Relaxed structures from a DFT study of the (001) twin boundary in monoclinic HfO2

They can include metastable forms and reference structures, such as a clean host or a free molecule. Learned potentials proposed many of the starting structures, and made any amorphous part.

One form of the boundary (28 Hf and 56 O atoms), relaxed in r2SCAN:
84
Lattice="5.1134 0 0 0 5.1817 0 0 -0.7839 36.7928" pbc="T T T"
O 0.234 3.918 0.133
O 2.107 1.661 0.754
Hf 3.78 2.811 1.101
Hf 0.894 0.221 1.523
O 2.565 4.247 1.876
O 4.443 1.329 2.491
O 4.906 3.86 2.766
O 1.683 0.951 3.36
Hf 3.34 4.968 3.732
Hf 0.451 2.361 4.149
O 2.1 3.567 4.543
O 4.021 1.252 5.106
O 4.467 3.898 5.411
O 1.278 1.593 5.949
Hf 2.875 2.823 6.375
Hf 0.056 0.195 6.774
O 1.616 4.13 7.28
O 3.652 1.353 7.712
O 3.983 3.92 8.042
O 1.029 1.086 8.516
Hf 2.441 -0.196 9.198
Hf 4.785 2.395 9.198
O 1.029 3.703 9.88
O 3.983 0.87 10.354
O 3.652 3.437 10.685
O 1.616 0.659 11.117
Hf 0.056 4.595 11.622
Hf 2.875 1.966 12.022
O 1.278 3.197 12.447
O 4.467 0.892 12.986
O 4.021 3.538 13.29
O 2.1 1.223 13.853
Hf 0.451 2.429 14.248
Hf 3.34 -0.178 14.664
O 1.683 3.839 15.036
O 4.906 0.93 15.63
O 4.443 3.46 15.906
O 2.565 0.543 16.521
Hf 0.894 4.568 16.873
Hf 3.78 1.978 17.295
O 2.107 3.129 17.643
O 0.234 0.872 18.264
O 4.879 3.526 18.529
O 3.006 1.269 19.15
Hf 1.333 2.419 19.498
Hf 4.219 -0.171 19.92
O 2.549 3.855 20.272
O 0.67 0.937 20.887
O 0.207 3.468 21.163
O 3.43 0.559 21.757
Hf 1.773 4.576 22.129
Hf 4.662 1.969 22.545
O 3.013 3.175 22.939
O 1.092 0.86 23.503
O 0.647 3.506 23.807
O 3.835 1.201 24.346
Hf 2.239 2.431 24.771
Hf 5.057 -0.197 25.171
O 3.497 3.738 25.676
O 1.461 0.961 26.108
O 1.131 3.528 26.438
O 4.084 0.694 26.913
Hf 2.672 -0.588 27.595
Hf 0.329 2.003 27.595
O 4.084 3.311 28.276
O 1.131 0.478 28.751
O 1.461 3.045 29.081
O 3.497 0.267 29.513
Hf 5.057 4.203 30.018
Hf 2.239 1.574 30.418
O 3.835 2.805 30.843
O 0.647 0.5 31.382
O 1.092 3.146 31.687
O 3.013 0.831 32.25
Hf 4.662 2.037 32.644
Hf 1.773 -0.57 33.06
O 3.43 3.447 33.433
O 0.207 0.538 34.027
O 0.67 3.069 34.302
O 2.549 0.151 34.917
Hf 4.219 4.176 35.269
Hf 1.333 1.586 35.691
O 3.006 2.737 36.039
O 4.879 0.48 36.66

One form of the boundary (24 Hf and 48 O atoms), relaxed in r2SCAN:
72
Lattice="5.1134 0 0 0 5.1817 0 0 0 31.5196" pbc="T T T"
O 0.222 3.911 0.143
O 2.146 1.608 0.701
Hf 3.774 2.812 1.112
Hf 0.903 0.223 1.519
O 2.528 4.191 1.938
O 4.459 1.324 2.489
O 4.894 3.867 2.784
O 1.731 1.018 3.297
Hf 3.333 4.972 3.756
Hf 0.466 2.364 4.145
O 2.042 3.637 4.625
O 4.074 1.266 5.116
O 4.419 3.907 5.418
O 1.424 1.44 5.843
Hf 2.848 2.821 6.413
Hf 0.121 0.208 6.753
O 1.304 3.787 7.324
O 3.91 1.532 7.732
O 3.91 4.122 8.028
O 1.304 1.197 8.436
Hf 0.121 2.799 9.007
Hf 2.848 0.23 9.347
O 1.424 4.031 9.917
O 4.419 1.316 10.341
O 4.074 3.857 10.644
O 2.042 1.046 11.134
Hf 0.466 4.955 11.615
Hf 3.333 2.381 12.004
O 1.731 3.609 12.463
O 4.894 1.276 12.975
O 4.459 3.914 13.271
O 2.528 1.6 13.822
Hf 0.903 2.814 14.241
Hf 3.774 0.221 14.648
O 2.146 4.199 15.058
O 0.222 1.32 15.617
O 4.892 3.862 15.903
O 2.968 0.983 16.461
Hf 1.34 4.961 16.872
Hf 4.21 2.368 17.279
O 2.585 3.581 17.698
O 0.654 1.267 18.249
O 0.219 3.906 18.544
O 3.382 1.573 19.056
Hf 1.781 2.8 19.516
Hf 4.647 0.227 19.904
O 3.071 4.135 20.385
O 1.039 1.325 20.876
O 0.695 3.865 21.178
O 3.69 1.15 21.603
Hf 2.265 4.952 22.172
Hf 4.993 2.383 22.513
O 3.809 3.985 23.084
O 1.204 1.059 23.492
O 1.204 3.65 23.788
O 3.809 1.394 24.195
Hf 4.993 4.974 24.767
Hf 2.265 2.361 25.107
O 3.69 3.741 25.677
O 0.695 1.275 26.101
O 1.039 3.916 26.404
O 3.071 1.544 26.894
Hf 4.647 2.818 27.375
Hf 1.781 0.21 27.763
O 3.382 4.164 28.223
O 0.219 1.315 28.735
O 0.654 3.858 29.031
O 2.585 0.991 29.582
Hf 4.21 4.959 30.001
Hf 1.34 2.37 30.407
O 2.968 3.574 30.818
O 4.892 1.271 31.376

One form of the boundary (24 Hf and 48 O atoms), relaxed in r2SCAN:
72
Lattice="5.1134 0 0 0 5.1817 0 0 0 31.8951" pbc="T T T"
O 0.214 3.91 0.17
O 2.151 1.603 0.698
Hf 3.771 2.813 1.12
Hf 0.909 0.224 1.516
O 2.526 4.184 1.949
O 4.481 1.33 2.456
O 4.891 3.879 2.831
O 1.745 1.016 3.306
Hf 3.332 4.968 3.775
Hf 0.48 2.357 4.144
O 2.069 3.639 4.66
O 4.098 1.242 5.044
O 4.467 3.857 5.562
O 1.365 1.514 5.878
Hf 2.866 2.775 6.433
Hf 0.128 0.193 6.821
O 3.669 1.261 7.534
O 1.72 4.065 7.535
O 1.112 1.261 8.413
O 4.277 4.065 8.413
Hf 2.685 0.193 9.127
Hf 0.309 2.775 9.514
O 3.922 1.514 10.069
O 1.91 3.857 10.386
O 1.542 1.242 10.903
O 4.626 3.639 11.288
Hf 3.037 2.357 11.804
Hf 0.775 4.968 12.173
O 4.302 1.016 12.641
O 2.334 3.879 13.116
O 1.924 1.33 13.491
O 5.083 4.184 13.999
Hf 3.466 0.224 14.432
Hf 1.214 2.813 14.827
O 4.707 1.603 15.249
O 2.771 3.91 15.778
O 2.343 1.272 16.117
O 0.406 3.579 16.646
Hf 3.899 2.368 17.068
Hf 1.648 4.958 17.463
O 0.031 0.998 17.896
O 3.189 3.851 18.404
O 2.779 1.303 18.779
O 0.811 4.166 19.254
Hf 4.339 0.213 19.722
Hf 2.077 2.825 20.092
O 0.488 1.543 20.607
O 3.572 3.94 20.992
O 3.203 1.325 21.509
O 1.192 3.668 21.826
Hf 4.804 2.407 22.381
Hf 2.428 4.989 22.768
O 0.837 1.117 23.482
O 4.002 3.921 23.482
O 3.393 1.117 24.36
O 1.445 3.921 24.361
Hf 4.985 4.989 25.074
Hf 2.248 2.407 25.462
O 3.749 3.668 26.017
O 0.647 1.325 26.334
O 1.015 3.94 26.851
O 3.044 1.543 27.235
Hf 4.633 2.825 27.751
Hf 1.782 0.213 28.12
O 3.368 4.166 28.589
O 0.222 1.303 29.064
O 0.633 3.851 29.439
O 2.587 0.998 29.946
Hf 4.204 4.958 30.379
Hf 1.343 2.368 30.775
O 2.963 3.579 31.197
O 4.899 1.272 31.725

The boundary's supercell (112 Hf and 224 O atoms), relaxed in r2SCAN:
336
Lattice="10.2269 5.1817 0 0 10.3634 0 0 -0.7839 36.7928" pbc="T T T"
O 0.234 3.918 0.133
O 5.347 3.918 0.133
O 0.234 9.099 0.133
O 5.347 9.099 0.133
O 2.108 1.66 0.753
O 2.108 6.842 0.753
O 7.221 6.842 0.753
O 7.221 12.024 0.753
Hf 3.78 2.811 1.102
Hf 3.78 7.993 1.102
Hf 8.894 7.993 1.102
Hf 8.894 13.175 1.101
Hf 0.894 5.403 1.523
Hf 6.008 5.403 1.523
Hf 0.894 10.585 1.523
Hf 6.008 10.585 1.523
O 2.564 4.246 1.876
O 7.677 4.246 1.877
O 2.564 9.427 1.877
O 7.677 9.427 1.877
O 4.444 6.511 2.49
O 9.557 6.511 2.49
O 4.444 11.692 2.49
O 9.557 11.692 2.49
O 4.906 3.86 2.767
O 4.906 9.041 2.767
O 10.019 9.041 2.767
O 10.019 14.223 2.767
O 1.684 0.952 3.359
O 1.684 6.134 3.36
O 6.797 6.134 3.359
O 6.797 11.315 3.359
Hf 3.34 4.968 3.733
Hf 8.454 4.968 3.733
Hf 3.34 10.149 3.733
Hf 8.453 10.149 3.733
Hf 0.451 2.361 4.149
Hf 0.451 7.543 4.149
Hf 5.564 7.543 4.149
Hf 5.564 12.724 4.149
O 2.099 3.568 4.544
O 7.213 3.568 4.544
O 2.099 8.75 4.544
O 7.213 8.75 4.544
O 4.022 6.434 5.106
O 9.135 6.434 5.106
O 4.022 11.616 5.106
O 9.135 11.616 5.106
O 4.466 3.898 5.411
O 4.466 9.079 5.411
O 9.579 9.079 5.411
O 9.579 14.261 5.411
O 1.278 1.592 5.949
O 1.278 6.774 5.949
O 6.392 6.774 5.949
O 6.392 11.955 5.949
Hf 2.874 2.823 6.375
Hf 2.874 8.005 6.375
Hf 7.988 8.005 6.375
Hf 7.988 13.187 6.375
Hf 0.056 0.194 6.774
Hf 0.056 5.376 6.775
Hf 5.169 5.376 6.774
Hf 5.169 10.558 6.774
O 1.615 4.129 7.281
O 6.729 4.129 7.281
O 1.615 9.311 7.281
O 6.728 9.311 7.281
O 3.652 6.535 7.711
O 8.765 6.534 7.711
O 3.652 11.717 7.711
O 8.765 11.716 7.711
O 3.982 3.92 8.042
O 3.982 9.102 8.042
O 9.096 9.102 8.042
O 9.096 14.283 8.042
O 1.029 1.086 8.516
O 1.028 6.268 8.516
O 6.142 6.268 8.517
O 6.142 11.45 8.516
Hf 4.784 2.395 9.198
Hf 2.44 4.985 9.199
Hf 7.554 4.986 9.198
Hf 4.784 7.577 9.198
Hf 9.898 7.576 9.198
Hf 2.44 10.167 9.2
Hf 7.554 10.167 9.198
Hf 9.898 12.758 9.198
O 1.028 3.703 9.881
O 6.142 3.703 9.881
O 1.028 8.885 9.88
O 6.142 8.885 9.881
O 3.982 6.052 10.354
O 9.095 6.051 10.354
O 3.982 11.234 10.354
O 9.095 11.233 10.354
O 3.652 3.437 10.685
O 3.652 8.619 10.684
O 8.765 8.618 10.685
O 8.765 13.8 10.685
O 1.615 0.659 11.117
O 1.615 5.842 11.116
O 6.728 5.842 11.117
O 6.728 11.024 11.116
Hf 0.056 4.595 11.622
Hf 5.169 4.595 11.622
Hf 0.055 9.776 11.623
Hf 5.17 9.777 11.622
Hf 2.874 1.966 12.021
Hf 2.874 7.148 12.021
Hf 7.988 7.148 12.022
Hf 7.988 12.33 12.021
O 1.278 3.198 12.448
O 6.391 3.198 12.448
O 1.278 8.379 12.448
O 6.391 8.379 12.448
O 4.465 6.073 12.985
O 9.579 6.074 12.985
O 4.465 11.255 12.985
O 9.579 11.255 12.985
O 4.021 3.537 13.29
O 4.021 8.719 13.29
O 9.135 8.719 13.291
O 9.135 13.901 13.29
O 2.099 1.221 13.852
O 2.099 6.403 13.852
O 7.213 6.404 13.853
O 7.212 11.585 13.852
Hf 0.451 2.429 14.248
Hf 0.451 7.61 14.248
Hf 5.564 7.61 14.248
Hf 5.564 12.792 14.248
Hf 3.34 5.004 14.663
Hf 8.453 5.004 14.664
Hf 3.34 10.185 14.664
Hf 8.453 10.186 14.664
O 1.684 3.837 15.037
O 6.797 3.837 15.037
O 1.684 9.018 15.037
O 6.797 9.019 15.037
O 4.905 6.112 15.63
O 10.019 6.112 15.63
O 4.905 11.293 15.63
O 10.019 11.293 15.63
O 4.443 3.461 15.906
O 4.444 8.642 15.906
O 9.557 8.642 15.906
O 9.557 13.824 15.906
O 2.563 5.727 16.519
O 7.676 5.726 16.519
O 2.563 10.908 16.519
O 7.676 10.908 16.519
Hf 0.894 4.568 16.873
Hf 6.007 4.568 16.873
Hf 0.894 9.75 16.873
Hf 6.008 9.75 16.873
Hf 3.78 1.978 17.295
Hf 3.78 7.16 17.295
Hf 8.894 7.16 17.295
Hf 8.894 12.341 17.295
O 2.108 3.13 17.644
O 2.108 8.312 17.644
O 7.222 8.312 17.644
O 7.222 13.494 17.644
O 0.234 0.872 18.263
O 0.234 6.054 18.263
O 5.347 6.054 18.263
O 5.347 11.236 18.263
O 4.88 3.526 18.53
O 4.88 8.707 18.53
O 9.993 8.707 18.53
O 9.993 13.889 18.53
O 3.005 1.267 19.149
O 3.005 6.449 19.149
O 8.118 6.449 19.148
O 8.119 11.631 19.149
Hf 1.333 2.42 19.498
Hf 1.333 7.602 19.498
Hf 6.447 7.602 19.498
Hf 6.447 12.783 19.498
Hf 4.219 5.011 19.92
Hf 9.333 5.011 19.92
Hf 4.219 10.193 19.92
Hf 9.333 10.193 19.92
O 2.55 3.853 20.273
O 7.664 3.853 20.273
O 2.55 9.035 20.273
O 7.664 9.035 20.273
O 0.67 0.937 20.887
O 0.67 6.119 20.886
O 5.783 6.119 20.886
O 5.783 11.301 20.886
O 0.208 3.468 21.163
O 5.322 3.468 21.163
O 0.208 8.65 21.163
O 5.322 8.65 21.163
O 3.429 5.742 21.755
O 8.543 5.743 21.755
O 3.429 10.924 21.756
O 8.543 10.924 21.755
Hf 1.774 4.576 22.129
Hf 6.887 4.576 22.129
Hf 1.774 9.758 22.129
Hf 6.887 9.758 22.129
Hf 4.663 1.969 22.545
Hf 4.663 7.151 22.545
Hf 9.776 7.151 22.545
Hf 9.776 12.333 22.545
O 3.015 3.177 22.94
O 3.014 8.357 22.94
O 8.128 8.358 22.941
O 8.128 13.54 22.94
O 1.092 0.861 23.502
O 1.092 6.042 23.502
O 6.206 6.043 23.502
O 6.206 11.224 23.502
O 0.648 3.506 23.807
O 5.762 3.506 23.807
O 0.648 8.688 23.807
O 5.761 8.688 23.807
O 3.835 6.382 24.345
O 8.949 6.382 24.345
O 3.835 11.564 24.345
O 8.949 11.564 24.345
Hf 2.239 2.432 24.771
Hf 2.239 7.613 24.771
Hf 7.353 7.613 24.771
Hf 7.353 12.795 24.771
Hf 5.057 4.985 25.171
Hf 10.172 4.985 25.17
Hf 5.058 10.166 25.171
Hf 10.171 10.166 25.171
O 3.499 3.737 25.677
O 3.498 8.92 25.676
O 8.612 8.919 25.676
O 8.612 14.102 25.676
O 1.462 0.961 26.108
O 1.461 6.143 26.108
O 6.575 6.142 26.108
O 6.575 11.324 26.108
O 1.132 3.528 26.439
O 6.245 3.528 26.439
O 1.131 8.71 26.439
O 6.245 8.709 26.439
O 4.085 5.876 26.912
O 9.199 5.877 26.912
O 4.085 11.058 26.912
O 9.199 11.058 26.912
Hf 0.329 2.003 27.595
Hf 2.673 4.594 27.595
Hf 7.787 4.594 27.593
Hf 0.329 7.185 27.595
Hf 5.442 7.185 27.595
Hf 2.673 9.776 27.595
Hf 7.787 9.776 27.594
Hf 5.442 12.366 27.595
O 4.085 3.312 28.276
O 4.085 8.493 28.276
O 9.198 8.494 28.276
O 9.198 13.675 28.276
O 1.131 0.478 28.751
O 1.131 5.66 28.751
O 6.245 5.659 28.751
O 6.245 10.841 28.751
O 1.461 3.045 29.082
O 6.574 3.044 29.082
O 1.461 8.227 29.082
O 6.575 8.226 29.082
O 3.499 5.451 29.511
O 8.612 5.45 29.512
O 3.498 10.632 29.512
O 8.612 10.632 29.512
Hf 5.058 4.203 30.019
Hf 5.058 9.385 30.019
Hf 10.171 9.385 30.018
Hf 10.171 14.567 30.018
Hf 2.239 1.575 30.418
Hf 2.239 6.756 30.418
Hf 7.353 6.756 30.418
Hf 7.353 11.938 30.418
O 3.835 2.806 30.844
O 3.835 7.988 30.844
O 8.949 7.988 30.844
O 8.949 13.169 30.844
O 0.648 0.5 31.382
O 0.648 5.682 31.382
O 5.761 5.682 31.382
O 5.761 10.864 31.382
O 1.092 3.146 31.687
O 6.205 3.146 31.687
O 1.092 8.327 31.687
O 6.205 8.327 31.687
O 3.014 6.012 32.249
O 8.128 6.012 32.249
O 3.014 11.193 32.249
O 8.127 11.194 32.249
Hf 4.662 2.037 32.644
Hf 4.662 7.219 32.644
Hf 9.776 7.219 32.644
Hf 9.776 12.4 32.644
Hf 1.773 4.612 33.06
Hf 6.887 4.612 33.06
Hf 1.773 9.794 33.06
Hf 6.887 9.794 33.06
O 3.43 3.446 33.433
O 3.429 8.627 33.433
O 8.543 8.628 33.433
O 8.543 13.809 33.433
O 0.208 0.538 34.026
O 0.208 5.72 34.026
O 5.321 5.72 34.026
O 5.321 10.902 34.026
O 0.67 3.069 34.303
O 5.783 3.069 34.303
O 0.67 8.251 34.303
O 5.783 8.251 34.303
O 2.55 5.334 34.916
O 7.663 5.334 34.916
O 2.55 10.516 34.916
O 7.663 10.516 34.916
Hf 4.219 4.176 35.27
Hf 9.333 4.176 35.269
Hf 4.219 9.358 35.269
Hf 9.333 9.358 35.269
Hf 1.333 1.586 35.691
Hf 1.333 6.768 35.691
Hf 6.447 6.768 35.691
Hf 6.447 11.95 35.691
O 3.006 2.738 36.04
O 3.006 7.919 36.04
O 8.119 7.919 36.04
O 8.119 13.101 36.04
O 4.879 5.662 36.659
O 9.993 5.662 36.659
O 4.88 10.844 36.659
O 9.993 10.844 36.659
